Relaxed structures from a DFT study of Se on W's site in free-standing monolayer WSe2 (2H) under 4% biaxial tension

They can include metastable forms and reference structures, such as a clean host or a free molecule. Learned potentials proposed many of the starting structures, and made any amorphous part.

A slab (Se73W35, charge +1, net moment 1 μB), relaxed in HSE06:
108
Lattice="20.5122 0 0 -10.2561 17.7641 0 0 0 19" pbc="T T F"
Se 3.43 1.985 7.898
Se 6.856 1.976 7.883
Se 10.256 1.975 7.882
Se 13.657 1.976 7.883
Se 17.083 1.983 7.899
Se 5.142 4.944 7.885
Se 8.552 4.933 7.88
Se 11.961 4.933 7.88
Se 15.371 4.944 7.885
Se -1.734 5.043 7.861
Se 1.735 5.043 7.862
Se -3.429 7.922 7.874
Se 0 7.931 7.88
Se 3.429 7.923 7.873
Se 6.842 7.888 7.879
Se 10.256 7.883 7.882
Se 13.671 7.887 7.879
Se -5.112 10.834 7.878
Se 5.112 10.834 7.877
Se 8.543 10.83 7.881
Se 11.97 10.83 7.881
Se -1.703 10.854 7.875
Se 1.702 10.854 7.875
Se -6.765 13.74 7.862
Se 6.764 13.741 7.862
Se -3.384 13.787 7.877
Se 0 13.803 7.878
Se 3.383 13.787 7.877
Se 10.256 13.776 7.894
Se -8.272 16.69 7.86
Se -5.005 16.734 7.876
Se 5.004 16.734 7.875
Se 8.271 16.689 7.859
Se -1.675 16.764 7.873
Se 1.675 16.764 7.873
Se 0 2.112 8.047
W 5.142 2.964 9.501
W 8.554 2.963 9.501
W 11.959 2.963 9.501
W 15.37 2.963 9.501
W -1.766 3.125 9.5
W 1.768 3.125 9.501
W 6.848 5.922 9.501
W 10.256 5.915 9.501
W 13.664 5.922 9.501
W -3.44 5.971 9.501
W 0 5.974 9.501
W 3.44 5.972 9.501
W -1.716 8.898 9.501
W 1.716 8.898 9.501
W 5.133 8.878 9.501
W 8.546 8.867 9.501
W 11.967 8.867 9.501
W 15.379 8.878 9.501
W -6.814 11.805 9.501
W -3.403 11.824 9.501
W 0 11.835 9.501
W 3.402 11.824 9.501
W 6.814 11.805 9.5
W 10.256 11.799 9.501
W -8.421 14.712 9.5
W 8.421 14.712 9.5
W -5.078 14.756 9.501
W -1.692 14.793 9.501
W 1.692 14.793 9.501
W 5.077 14.755 9.501
Se 10.258 16.762 9.499
W -6.68 17.726 9.5
W 6.68 17.723 9.5
W -3.35 17.754 9.501
W 0 17.758 9.501
W 3.35 17.755 9.501
Se 0.001 2.112 10.955
Se 3.43 1.985 11.103
Se 6.856 1.976 11.119
Se 10.256 1.975 11.12
Se 13.657 1.976 11.119
Se 17.084 1.983 11.102
Se 5.142 4.944 11.116
Se 8.552 4.933 11.122
Se 11.961 4.933 11.122
Se 15.371 4.944 11.117
Se -1.734 5.043 11.14
Se 1.735 5.043 11.14
Se -3.429 7.922 11.128
Se 0 7.931 11.122
Se 3.429 7.923 11.128
Se 6.842 7.888 11.122
Se 10.256 7.883 11.12
Se 13.67 7.887 11.122
Se -5.112 10.834 11.124
Se 5.112 10.834 11.124
Se 8.542 10.83 11.12
Se 11.97 10.83 11.12
Se -1.703 10.854 11.127
Se 1.703 10.854 11.127
Se -6.766 13.741 11.14
Se 6.765 13.741 11.139
Se -3.384 13.787 11.125
Se 0 13.803 11.124
Se 3.383 13.787 11.125
Se 10.256 13.776 11.106
Se -8.274 16.691 11.14
Se -5.005 16.734 11.126
Se 5.005 16.734 11.126
Se 8.273 16.689 11.141
Se -1.675 16.764 11.13
Se 1.675 16.764 11.13

A slab (Se73W35, charge +1, net moment 3 μB), relaxed in HSE06:
108
Lattice="20.5122 0 0 -10.2561 17.7641 0 0 0 19" pbc="T T F"
Se -1.73 5.048 7.849
Se 1.73 5.049 7.848
Se -8.302 16.676 7.839
Se 8.303 16.675 7.838
Se 3.426 1.991 7.903
Se 6.853 1.973 7.882
Se 10.256 1.971 7.88
Se 13.659 1.973 7.882
Se 17.087 1.989 7.903
Se 5.141 4.946 7.885
Se 8.551 4.929 7.881
Se 11.962 4.929 7.881
Se 15.372 4.945 7.885
Se -3.43 7.923 7.875
Se 0 7.933 7.884
Se 3.43 7.924 7.875
Se 6.842 7.887 7.878
Se 10.256 7.878 7.88
Se 13.67 7.887 7.878
Se -5.114 10.835 7.876
Se 5.114 10.835 7.876
Se 8.543 10.824 7.88
Se 11.969 10.824 7.88
Se -1.705 10.859 7.875
Se 1.704 10.859 7.875
Se -6.782 13.743 7.872
Se 6.781 13.743 7.872
Se -3.392 13.793 7.879
Se 0 13.808 7.877
Se 3.391 13.792 7.879
Se 10.256 13.762 7.882
Se -5.028 16.733 7.86
Se 5.028 16.733 7.861
Se -1.685 16.767 7.877
Se 1.685 16.767 7.877
Se 0.001 2.124 8.038
W 5.148 2.968 9.5
W 8.554 2.957 9.501
W 11.958 2.957 9.501
W 15.365 2.967 9.501
W -1.779 3.159 9.5
W 1.779 3.16 9.5
W 6.846 5.924 9.5
W 10.256 5.912 9.5
W 13.666 5.923 9.501
W -3.433 5.968 9.5
W 0 5.965 9.5
W 3.433 5.968 9.5
W -1.719 8.903 9.5
W 1.719 8.903 9.5
W 5.135 8.879 9.5
W 8.548 8.862 9.5
W 11.964 8.862 9.5
W 15.377 8.879 9.5
W -3.408 11.827 9.501
W 0 11.841 9.5
W 3.407 11.827 9.5
W 6.817 11.797 9.5
W 10.256 11.797 9.5
W 13.695 11.797 9.501
W -8.46 14.704 9.5
W 8.46 14.704 9.5
W -5.09 14.767 9.501
W -1.695 14.794 9.501
W 1.694 14.794 9.501
W 5.089 14.766 9.501
Se 10.259 16.84 9.5
W -6.671 17.727 9.5
W 6.673 17.726 9.5
W -3.376 17.753 9.501
W 0 17.76 9.501
W 3.375 17.752 9.501
Se 0.001 2.122 10.961
Se 3.426 1.991 11.098
Se 6.853 1.974 11.119
Se 10.256 1.971 11.121
Se 13.659 1.973 11.119
Se 17.087 1.989 11.098
Se 5.141 4.946 11.116
Se 8.551 4.929 11.12
Se 11.962 4.929 11.12
Se 15.372 4.945 11.116
Se -3.43 7.923 11.126
Se 0 7.933 11.117
Se 3.43 7.924 11.126
Se 6.842 7.887 11.122
Se 10.256 7.878 11.121
Se 13.67 7.887 11.122
Se -5.114 10.835 11.125
Se 5.114 10.835 11.125
Se 8.543 10.824 11.12
Se 11.969 10.824 11.121
Se -1.705 10.859 11.126
Se 1.704 10.859 11.126
Se -6.783 13.743 11.129
Se 6.782 13.743 11.128
Se -3.392 13.793 11.122
Se 0 13.807 11.124
Se 3.391 13.792 11.123
Se 10.255 13.762 11.118
Se -5.028 16.733 11.141
Se 5.028 16.733 11.141
Se -1.685 16.767 11.125
Se 1.685 16.767 11.125
Se -1.73 5.048 11.152
Se 1.73 5.049 11.152
Se -8.304 16.676 11.16
Se 8.304 16.675 11.162

A slab (Se73W35), relaxed in HSE06:
108
Lattice="20.5122 0 0 -10.2561 17.7641 0 0 0 19" pbc="T T F"
Se 3.392 1.982 7.915
Se 6.844 1.974 7.889
Se 10.256 1.975 7.887
Se 13.668 1.974 7.888
Se 17.12 1.981 7.915
Se 0 2.191 7.891
Se 5.131 4.937 7.888
Se 8.548 4.93 7.885
Se 11.964 4.93 7.885
Se 15.381 4.936 7.888
Se -1.727 5.04 7.878
Se 1.727 5.04 7.879
Se -3.424 7.923 7.877
Se 0 7.939 7.877
Se 3.424 7.924 7.877
Se 6.838 7.884 7.885
Se 10.256 7.882 7.886
Se 13.675 7.884 7.884
Se -5.11 10.835 7.881
Se 5.11 10.835 7.881
Se 8.543 10.832 7.885
Se 11.97 10.831 7.885
Se -1.701 10.857 7.878
Se 1.701 10.858 7.878
Se -6.761 13.742 7.865
Se 6.76 13.742 7.865
Se -3.38 13.788 7.878
Se 0 13.806 7.881
Se 3.38 13.788 7.879
Se 10.256 13.785 7.901
Se -8.272 16.691 7.86
Se -5.006 16.733 7.88
Se 5.006 16.733 7.881
Se 8.27 16.691 7.858
Se -1.675 16.765 7.876
Se 1.675 16.765 7.877
W 5.127 2.96 9.504
W 8.549 2.96 9.504
W 11.963 2.96 9.504
W 15.385 2.959 9.504
W -1.685 3.092 9.504
W 1.686 3.092 9.504
W 6.841 5.916 9.503
W 10.256 5.913 9.503
W 13.671 5.916 9.503
W -3.44 5.975 9.503
W 0 5.996 9.504
W 3.44 5.976 9.504
W -5.129 8.879 9.503
W -1.711 8.903 9.503
W 1.711 8.903 9.503
W 5.129 8.88 9.503
W 8.544 8.866 9.503
W 11.968 8.866 9.503
W -6.812 11.805 9.502
W -3.401 11.827 9.503
W 0 11.84 9.503
W 3.401 11.827 9.503
W 6.813 11.805 9.503
W 10.256 11.803 9.502
W -8.412 14.723 9.5
W 8.413 14.723 9.5
W -5.072 14.753 9.503
W -1.691 14.794 9.504
W 1.691 14.794 9.504
W 5.071 14.753 9.503
Se 10.257 16.766 9.495
W -6.688 17.718 9.503
W 6.689 17.717 9.502
W -3.351 17.753 9.504
W 0 17.758 9.504
W 3.351 17.754 9.504
Se 3.392 1.981 11.092
Se 6.844 1.974 11.119
Se 10.256 1.975 11.121
Se 13.668 1.974 11.119
Se 17.12 1.98 11.092
Se 0 2.193 11.119
Se 5.131 4.937 11.119
Se 8.548 4.93 11.122
Se 11.964 4.93 11.122
Se 15.381 4.936 11.119
Se -1.727 5.04 11.129
Se 1.727 5.04 11.129
Se -3.424 7.924 11.129
Se 0 7.939 11.129
Se 3.424 7.924 11.13
Se 6.838 7.885 11.122
Se 10.256 7.882 11.12
Se 13.674 7.884 11.122
Se -5.111 10.835 11.125
Se 5.111 10.836 11.125
Se 8.543 10.833 11.12
Se 11.97 10.832 11.12
Se -1.702 10.857 11.128
Se 1.702 10.857 11.129
Se -6.762 13.743 11.139
Se 6.763 13.743 11.139
Se -3.381 13.788 11.128
Se 0 13.805 11.126
Se 3.381 13.788 11.129
Se 10.256 13.787 11.1
Se -8.277 16.692 11.14
Se -5.008 16.732 11.126
Se 5.008 16.733 11.126
Se 8.277 16.692 11.142
Se -1.676 16.765 11.131
Se 1.676 16.765 11.132

A slab (Se73W35, net moment 2 μB), relaxed in HSE06:
108
Lattice="20.5122 0 0 -10.2561 17.7641 0 0 0 19" pbc="T T F"
Se -8.319 16.675 7.837
Se 8.319 16.672 7.836
Se 3.374 1.983 7.92
Se 6.835 1.969 7.886
Se 10.256 1.969 7.883
Se 13.677 1.968 7.885
Se 17.138 1.981 7.917
Se 0 2.231 7.864
Se 5.129 4.933 7.884
Se 8.547 4.922 7.884
Se 11.967 4.922 7.884
Se 15.384 4.933 7.884
Se -1.725 5.057 7.869
Se 1.725 5.055 7.869
Se -3.427 7.928 7.877
Se 3.427 7.928 7.876
Se 6.839 7.88 7.881
Se 10.257 7.872 7.882
Se 13.674 7.88 7.882
Se 0 7.95 7.876
Se -5.115 10.837 7.877
Se 5.115 10.837 7.876
Se 8.544 10.822 7.882
Se 11.969 10.822 7.883
Se -1.705 10.865 7.877
Se 1.704 10.866 7.876
Se -6.785 13.747 7.876
Se 6.783 13.746 7.875
Se -3.392 13.793 7.88
Se -0.001 13.812 7.877
Se 3.39 13.792 7.878
Se 10.256 13.767 7.885
Se -5.03 16.727 7.856
Se 5.029 16.727 7.856
Se -1.688 16.768 7.879
Se 1.687 16.767 7.878
W 5.124 2.961 9.501
W 8.547 2.951 9.501
W 11.966 2.951 9.501
W 15.389 2.959 9.5
W -1.687 3.126 9.497
W 1.688 3.127 9.504
W 6.838 5.913 9.5
W 10.256 5.905 9.501
W 13.675 5.913 9.501
W -3.438 5.976 9.501
W 0 6.005 9.501
W 3.439 5.976 9.5
W -1.713 8.911 9.501
W 1.713 8.911 9.5
W 5.133 8.882 9.5
W 8.547 8.857 9.5
W 11.965 8.857 9.501
W 15.379 8.882 9.501
W -3.409 11.83 9.501
W 0 11.848 9.501
W 3.408 11.83 9.501
W 6.818 11.797 9.5
W 10.256 11.798 9.501
W 13.694 11.799 9.501
W -8.464 14.712 9.501
W 8.463 14.709 9.5
W -5.088 14.765 9.502
W -1.696 14.795 9.501
W 1.695 14.794 9.501
W 5.087 14.764 9.5
Se 10.257 16.882 9.501
W -6.672 17.706 9.502
W -3.382 17.747 9.501
W 3.381 17.748 9.501
W 6.676 17.703 9.5
W 0 17.758 9.501
Se 3.376 1.983 11.084
Se 6.836 1.969 11.116
Se 10.256 1.969 11.119
Se 13.677 1.968 11.116
Se 17.14 1.981 11.081
Se 0.004 2.23 11.136
Se 5.129 4.934 11.117
Se 8.546 4.922 11.118
Se 11.966 4.922 11.118
Se 15.384 4.932 11.117
Se -1.724 5.053 11.131
Se 1.725 5.058 11.132
Se -3.426 7.928 11.125
Se 0 7.95 11.126
Se 3.427 7.928 11.124
Se 6.839 7.881 11.119
Se 10.256 7.872 11.12
Se 13.674 7.88 11.12
Se -5.115 10.837 11.125
Se 5.115 10.837 11.124
Se 8.544 10.822 11.119
Se 11.968 10.822 11.119
Se -1.704 10.865 11.125
Se 1.704 10.865 11.125
Se -6.785 13.747 11.127
Se 6.784 13.746 11.125
Se -3.391 13.793 11.123
Se 0 13.812 11.125
Se 3.391 13.792 11.123
Se 10.255 13.767 11.116
Se -5.03 16.727 11.148
Se 5.03 16.727 11.145
Se -1.687 16.768 11.124
Se 1.687 16.767 11.123
Se -8.321 16.676 11.164
Se 8.32 16.672 11.163

A slab (Se73W35, charge -1, net moment 1 μB), relaxed in r2SCAN+rVV10:
108
Lattice="20.5869 0 0 -10.2934 17.8287 0 0 0 19" pbc="T T F"
Se -8.318 16.763 7.833
Se 8.319 16.763 7.833
Se 3.403 1.995 7.905
Se 6.866 1.978 7.883
Se 10.294 1.981 7.881
Se 13.721 1.978 7.883
Se 17.184 1.995 7.905
Se 0 2.181 7.875
Se 8.578 4.949 7.88
Se 12.009 4.949 7.88
Se -1.73 5.046 7.874
Se 1.73 5.046 7.874
Se 5.148 4.956 7.883
Se 15.439 4.956 7.883
Se 6.863 7.918 7.879
Se 10.294 7.915 7.881
Se 13.724 7.918 7.879
Se -3.435 7.953 7.871
Se 0 7.965 7.873
Se 3.435 7.953 7.871
Se -5.13 10.88 7.876
Se -1.708 10.899 7.872
Se 1.708 10.899 7.872
Se 5.13 10.88 7.876
Se 8.576 10.881 7.879
Se 12.011 10.881 7.879
Se -6.793 13.805 7.867
Se -3.394 13.842 7.872
Se 3.394 13.842 7.872
Se 6.794 13.805 7.867
Se 0 13.858 7.874
Se 10.293 13.854 7.896
Se -5.036 16.796 7.865
Se -1.685 16.827 7.87
Se 1.686 16.827 7.87
Se 5.036 16.796 7.865
W 5.144 2.971 9.5
W 8.578 2.97 9.5
W 12.009 2.97 9.5
W 15.443 2.971 9.5
W -1.697 3.09 9.5
W 1.698 3.09 9.5
W 6.865 5.942 9.5
W 10.294 5.936 9.5
W 13.722 5.942 9.5
W -3.447 5.998 9.5
W 0 6.012 9.5
W 3.447 5.998 9.5
W -5.146 8.915 9.5
W -1.718 8.938 9.5
W 1.718 8.938 9.5
W 5.147 8.915 9.5
W 8.576 8.905 9.5
W 12.011 8.905 9.5
W -6.84 11.853 9.5
W -3.413 11.874 9.5
W 0 11.885 9.5
W 3.413 11.874 9.5
W 6.84 11.853 9.5
W 10.294 11.861 9.5
W -8.453 14.8 9.5
W -5.089 14.815 9.5
W -1.698 14.849 9.5
W 1.698 14.849 9.5
W 5.09 14.815 9.5
W 8.453 14.8 9.5
Se 10.294 16.874 9.501
W -6.701 17.799 9.5
W -3.373 17.812 9.499
W 0 17.821 9.5
W 3.373 17.812 9.5
W 6.701 17.799 9.5
Se 3.403 1.995 11.095
Se 6.866 1.978 11.116
Se 10.294 1.981 11.118
Se 13.721 1.978 11.116
Se 17.184 1.995 11.095
Se 0 2.182 11.125
Se 8.578 4.949 11.12
Se 12.009 4.949 11.12
Se -1.73 5.046 11.126
Se 1.73 5.046 11.126
Se 5.148 4.956 11.116
Se 15.439 4.956 11.116
Se 6.863 7.918 11.121
Se 10.294 7.915 11.119
Se 13.724 7.918 11.121
Se -3.435 7.953 11.128
Se 0 7.966 11.126
Se 3.435 7.953 11.128
Se -5.13 10.88 11.124
Se -1.708 10.899 11.127
Se 1.708 10.899 11.127
Se 5.13 10.88 11.124
Se 8.576 10.881 11.12
Se 12.011 10.881 11.12
Se -6.793 13.805 11.132
Se -3.394 13.842 11.127
Se 3.394 13.842 11.127
Se 6.793 13.805 11.132
Se 0 13.858 11.125
Se 10.293 13.854 11.104
Se -5.036 16.796 11.134
Se -1.685 16.827 11.129
Se 1.685 16.827 11.129
Se 5.036 16.796 11.134
Se -8.318 16.763 11.167
Se 8.318 16.763 11.167

A slab (Se73W35, charge -1, net moment 1 μB), relaxed in HSE06:
108
Lattice="20.5122 0 0 -10.2561 17.7641 0 0 0 19" pbc="T T F"
Se -8.3 16.688 7.841
Se 8.302 16.689 7.841
Se 3.386 1.986 7.912
Se 6.839 1.967 7.888
Se 10.256 1.97 7.886
Se 13.673 1.967 7.888
Se 17.125 1.987 7.912
Se 0 2.187 7.883
Se 5.128 4.936 7.888
Se 8.546 4.926 7.884
Se 11.965 4.927 7.884
Se 15.384 4.937 7.888
Se -1.724 5.036 7.876
Se 1.724 5.036 7.876
Se -3.423 7.925 7.876
Se 0 7.94 7.877
Se 3.423 7.925 7.876
Se 6.837 7.885 7.883
Se 10.256 7.881 7.885
Se 13.675 7.885 7.883
Se -5.111 10.838 7.88
Se 5.111 10.838 7.88
Se 8.544 10.834 7.884
Se 11.968 10.834 7.884
Se -1.701 10.86 7.876
Se 1.702 10.86 7.876
Se -6.769 13.748 7.871
Se 6.77 13.748 7.87
Se -3.383 13.79 7.877
Se 0 13.806 7.879
Se 3.384 13.79 7.877
Se 10.256 13.793 7.898
Se -5.021 16.73 7.868
Se 5.021 16.731 7.868
Se -1.68 16.763 7.875
Se 1.681 16.763 7.875
W 5.125 2.959 9.501
W 8.547 2.955 9.501
W 11.965 2.956 9.501
W 15.387 2.959 9.5
W -1.693 3.093 9.501
W 1.693 3.093 9.501
W 6.84 5.917 9.501
W 10.256 5.91 9.501
W 13.672 5.917 9.501
W -3.434 5.978 9.501
W 0 5.996 9.501
W 3.434 5.978 9.501
W -5.128 8.882 9.501
W -1.712 8.907 9.501
W 1.712 8.907 9.501
W 5.128 8.882 9.501
W 8.545 8.867 9.501
W 11.967 8.867 9.501
W -6.815 11.805 9.501
W -3.401 11.829 9.501
W 0 11.841 9.501
W 3.401 11.829 9.501
W 6.815 11.805 9.5
W 10.256 11.81 9.5
W -8.428 14.731 9.5
W 8.428 14.731 9.5
W -5.075 14.756 9.501
W -1.692 14.793 9.501
W 1.693 14.793 9.501
W 5.075 14.757 9.5
Se 10.256 16.822 9.499
W -6.678 17.726 9.5
W -3.363 17.743 9.501
W 3.363 17.744 9.5
W 6.679 17.726 9.5
W 0 17.753 9.501
Se 3.386 1.986 11.089
Se 6.839 1.967 11.113
Se 10.256 1.97 11.115
Se 13.673 1.967 11.113
Se 17.125 1.987 11.089
Se 0 2.187 11.118
Se 5.128 4.936 11.113
Se 8.547 4.926 11.117
Se 11.965 4.927 11.117
Se 15.384 4.936 11.113
Se -1.724 5.036 11.126
Se 1.724 5.036 11.126
Se -3.423 7.925 11.126
Se 0 7.94 11.125
Se 3.423 7.925 11.126
Se 6.838 7.885 11.118
Se 10.256 7.881 11.116
Se 13.675 7.885 11.118
Se -5.111 10.838 11.122
Se 5.112 10.838 11.122
Se 8.544 10.834 11.117
Se 11.968 10.834 11.118
Se -1.701 10.86 11.125
Se 1.702 10.86 11.125
Se -6.77 13.748 11.13
Se 6.77 13.749 11.13
Se -3.383 13.79 11.124
Se 0 13.807 11.123
Se 3.384 13.79 11.124
Se 10.256 13.794 11.102
Se -5.021 16.73 11.133
Se 5.022 16.731 11.133
Se -1.68 16.763 11.126
Se 1.681 16.763 11.126
Se -8.301 16.689 11.159
Se 8.302 16.689 11.159

A slab (Se73W35, charge -2, net moment 2 μB), relaxed in r2SCAN+rVV10:
108
Lattice="20.5869 0 0 -10.2934 17.8287 0 0 0 19" pbc="T T F"
Se -8.276 16.765 7.823
Se 8.276 16.765 7.823
Se 3.397 1.984 7.919
Se 6.867 1.978 7.885
Se 10.294 1.983 7.882
Se 13.72 1.978 7.885
Se 17.19 1.984 7.919
Se 0 2.177 7.88
Se 5.146 4.955 7.885
Se 8.578 4.951 7.882
Se 12.009 4.951 7.882
Se 15.442 4.955 7.885
Se -1.728 5.055 7.873
Se 1.728 5.055 7.872
Se 6.861 7.919 7.882
Se 10.294 7.919 7.884
Se 13.726 7.919 7.881
Se -3.434 7.954 7.873
Se 0 7.969 7.873
Se 3.434 7.953 7.873
Se -5.126 10.878 7.878
Se -1.705 10.896 7.873
Se 1.706 10.896 7.873
Se 5.126 10.878 7.878
Se 8.575 10.886 7.882
Se 12.013 10.886 7.882
Se -6.774 13.8 7.863
Se -3.381 13.834 7.87
Se 3.381 13.834 7.87
Se 6.774 13.8 7.863
Se 0 13.851 7.874
Se 10.294 13.863 7.909
Se -5.013 16.784 7.868
Se -1.679 16.823 7.872
Se 1.678 16.823 7.871
Se 5.013 16.784 7.868
W 5.146 2.972 9.5
W 8.58 2.971 9.5
W 12.007 2.971 9.5
W 15.442 2.972 9.5
W -1.687 3.108 9.5
W 1.687 3.108 9.5
W 6.864 5.942 9.5
W 10.294 5.938 9.5
W 13.723 5.942 9.5
W -3.445 6.001 9.5
W 0 6.021 9.5
W 3.445 6 9.5
W -5.143 8.915 9.5
W -1.716 8.937 9.5
W 1.717 8.937 9.5
W 5.143 8.915 9.5
W 8.575 8.909 9.5
W 12.013 8.909 9.5
W -6.832 11.853 9.5
W -3.406 11.871 9.5
W 0 11.88 9.5
W 3.406 11.871 9.5
W 6.833 11.852 9.5
W 10.293 11.863 9.5
W -8.414 14.809 9.5
W -5.067 14.805 9.5
W -1.691 14.843 9.5
W 1.691 14.843 9.5
W 5.067 14.805 9.5
W 8.414 14.809 9.5
Se 10.293 16.739 9.499
W -6.682 17.773 9.5
W -3.361 17.809 9.5
W 0 17.822 9.5
W 3.36 17.809 9.5
W 6.682 17.773 9.5
Se 3.397 1.984 11.081
Se 6.867 1.978 11.115
Se 10.294 1.983 11.118
Se 13.72 1.978 11.115
Se 17.19 1.984 11.081
Se 0 2.176 11.12
Se 5.146 4.955 11.115
Se 8.578 4.951 11.118
Se 12.009 4.951 11.118
Se 15.442 4.955 11.115
Se -1.728 5.055 11.127
Se 1.728 5.055 11.128
Se 6.861 7.919 11.119
Se 10.294 7.919 11.117
Se 13.726 7.919 11.119
Se -3.434 7.953 11.127
Se 0 7.969 11.128
Se 3.434 7.953 11.128
Se -5.126 10.878 11.123
Se -1.705 10.896 11.127
Se 1.706 10.896 11.127
Se 5.126 10.878 11.123
Se 8.574 10.886 11.118
Se 12.012 10.886 11.118
Se -6.774 13.801 11.137
Se -3.381 13.834 11.13
Se 3.381 13.834 11.13
Se 6.774 13.8 11.137
Se 0 13.851 11.126
Se 10.293 13.863 11.091
Se -5.013 16.784 11.132
Se -1.678 16.823 11.129
Se 1.678 16.823 11.128
Se 5.013 16.784 11.132
Se -8.277 16.765 11.177
Se 8.276 16.765 11.177

A slab (Se73W35, charge -2), relaxed in r2SCAN+rVV10:
108
Lattice="20.5869 0 0 -10.2934 17.8287 0 0 0 19" pbc="T T F"
Se -8.299 16.78 7.801
Se 8.301 16.763 7.85
Se 3.443 2.016 7.885
Se 6.879 1.983 7.888
Se 10.303 1.983 7.883
Se 13.734 1.97 7.886
Se 17.221 1.977 7.926
Se 0.021 2.174 7.876
Se 12.02 4.95 7.883
Se 15.45 4.948 7.886
Se -1.719 5.05 7.873
Se 1.738 5.032 7.879
Se 5.155 4.969 7.888
Se 8.588 4.954 7.88
Se 6.866 7.923 7.881
Se 10.3 7.921 7.884
Se 13.729 7.922 7.88
Se -3.434 7.953 7.876
Se 0.002 7.965 7.875
Se 3.434 7.951 7.87
Se -5.134 10.888 7.879
Se -1.714 10.901 7.872
Se 1.7 10.896 7.874
Se 5.122 10.876 7.879
Se 8.573 10.884 7.878
Se 12.006 10.892 7.882
Se -6.798 13.819 7.867
Se 3.377 13.834 7.869
Se 6.774 13.796 7.869
Se -3.402 13.851 7.875
Se -0.011 13.856 7.875
Se 10.285 13.869 7.904
Se -5.054 16.811 7.867
Se -1.695 16.83 7.872
Se 1.673 16.822 7.873
Se 5.013 16.778 7.865
W 3.602 0.029 9.5
W 5.155 2.981 9.5
W 8.593 2.978 9.5
W 12.021 2.968 9.5
W 15.459 2.962 9.5
W -1.639 3.102 9.5
W 1.772 3.073 9.5
W 6.877 5.948 9.5
W 10.302 5.939 9.5
W 13.731 5.946 9.5
W -3.439 5.994 9.5
W 0.005 6.01 9.5
W 3.443 6.003 9.5
W -5.147 8.919 9.5
W -1.717 8.941 9.5
W 1.718 8.936 9.5
W 5.142 8.913 9.5
W 8.579 8.912 9.5
W 12.017 8.912 9.5
W 6.834 11.845 9.5
W -6.845 11.864 9.5
W -3.416 11.88 9.5
W -0.009 11.883 9.5
W 3.401 11.873 9.5
W 10.282 11.868 9.5
W -8.445 14.826 9.5
W -5.097 14.83 9.5
W 1.687 14.842 9.5
W 5.063 14.804 9.5
W 8.424 14.806 9.5
W -1.704 14.853 9.5
Se 10.33 16.826 9.5
W -3.381 17.812 9.5
W -0.007 17.822 9.5
W 3.364 17.799 9.5
W 6.685 17.755 9.5
Se 3.443 2.016 11.115
Se 6.879 1.983 11.112
Se 10.303 1.983 11.117
Se 13.734 1.97 11.114
Se 17.221 1.977 11.074
Se 0.021 2.174 11.124
Se 12.02 4.95 11.117
Se 15.45 4.947 11.114
Se -1.719 5.05 11.127
Se 1.738 5.032 11.121
Se 5.155 4.969 11.113
Se 8.588 4.954 11.12
Se 6.866 7.923 11.118
Se 10.3 7.921 11.116
Se 13.729 7.922 11.12
Se -3.434 7.953 11.124
Se 0.002 7.965 11.125
Se 3.434 7.952 11.13
Se -5.135 10.888 11.121
Se -1.714 10.901 11.128
Se 1.7 10.896 11.126
Se 5.122 10.876 11.121
Se 8.573 10.884 11.122
Se 12.005 10.892 11.118
Se -6.799 13.819 11.134
Se 3.377 13.834 11.13
Se 6.774 13.796 11.131
Se -3.402 13.851 11.125
Se -0.011 13.856 11.125
Se 10.285 13.869 11.095
Se -5.054 16.811 11.133
Se -1.695 16.83 11.129
Se 1.673 16.822 11.127
Se 5.013 16.778 11.135
Se 8.301 16.763 11.15
Se -8.299 16.78 11.199
